Relaxed structures: Fm-3m KCl(110) on F-43m TmNiSb(110)

1 cell of KCl(110) on 1 of TmNiSb(110), with [1-10] along [1-10]; the film is strained by −0.1% and −0.1% in the plane and +0.2% along its normal. The learned potential PET-MAD placed the film on the substrate, for up to three pairs of terminations. DFT then relaxed up to 6 Å on each side of the interface, with the rest of the substrate held and the rest of the film rigid, and the same atoms of each slab alone.

The interface (9 Cl, 9 K, 10 Ni, 10 Sb and 10 Tm atoms), relaxed in r2SCAN+rVV10:
48
Lattice="4.4076 0 0 0 6.2332 0 0 0 53.76" pbc="T T F"
Sb 2.203 0.06 6.796
Tm 2.201 3.171 6.85
Ni 4.404 1.489 7.049
Tm 0 0.003 9.128
Sb 4.405 3.13 9.103
Ni 2.203 4.648 9.122
Sb 2.204 0 11.371
Ni 0 1.558 11.371
Tm 2.204 3.117 11.371
Tm 0 0 13.575
Sb 0 3.117 13.575
Ni 2.204 4.675 13.575
Sb 2.204 0 15.779
Ni 0 1.558 15.779
Tm 2.204 3.117 15.779
Tm 0 0 17.983
Sb 0 3.117 17.983
Ni 2.204 4.675 17.983
Sb 2.204 0 20.186
Ni 0 1.558 20.186
Tm 2.204 3.117 20.186
Sb 0 3.113 22.391
Ni 2.204 4.684 22.39
Tm 0 6.23 22.397
Sb 2.204 0.021 24.612
Ni 0.001 1.509 24.617
Tm 2.204 3.124 24.598
Ni 2.205 4.656 26.611
Tm 0.001 0.014 26.826
Sb 0.001 3.125 26.83
Cl 2.206 6.062 28.912
K 2.205 2.918 29.404
K 0.002 6.072 31.357
Cl 0.002 2.961 31.591
Cl 2.206 6.085 33.615
K 2.205 2.969 33.729
Cl 0.002 2.971 35.892
K 0.002 6.088 35.892
K 2.205 2.971 38.103
Cl 2.205 6.088 38.103
Cl 0.002 2.971 40.313
K 0.002 6.088 40.313
K 2.205 2.971 42.523
Cl 2.205 6.088 42.523
Cl 0 2.974 44.759
K 0.006 6.091 44.767
K 2.201 2.97 46.845
Cl 2.213 6.086 46.899

The strained slab of Fm-3m KCl(110) alone (9 Cl and 9 K atoms), relaxed in r2SCAN+rVV10:
18
Lattice="4.4076 0 0 0 6.2332 0 0 0 30.72" pbc="T T F"
K 2.192 2.965 6.63
Cl 2.203 6.08 6.561
Cl 4.396 2.97 8.728
K 4.405 6.083 8.693
Cl 2.202 6.093 10.945
K 2.202 2.98 10.96
Cl 0 2.978 13.153
K 0 6.095 13.153
K 2.204 2.978 15.363
Cl 2.204 6.095 15.363
Cl 0 2.978 17.573
K 0 6.095 17.573
K 2.204 2.978 19.784
Cl 2.204 6.095 19.784
Cl 4.406 2.981 22.019
K 0.005 6.097 22.027
K 2.2 2.976 24.106
Cl 2.212 6.092 24.159
